Relaxed crystal structures

CsK2SnTe3 (P21/c), relaxed in r2SCAN+rVV10:
{"group": "P2_1/c", "cell": {"a": 9.555, "b": 14, "c": 9.73, "beta": 116.01}, "sites": [["K", "4e", 0.0052, 0.1545, 0.4816], ["K", "4e", 0.2357, 0.071, 0.2043], ["Cs", "4e", 0.4232, 0.7115, 0.8148], ["Sn", "4e", 0.3442, 0.0088, 0.8757], ["Te", "4e", 0.1543, 0.6224, 0.422], ["Te", "4e", 0.2266, 0.1894, 0.8649], ["Te", "4e", 0.3484, 0.5299, 0.099]]}
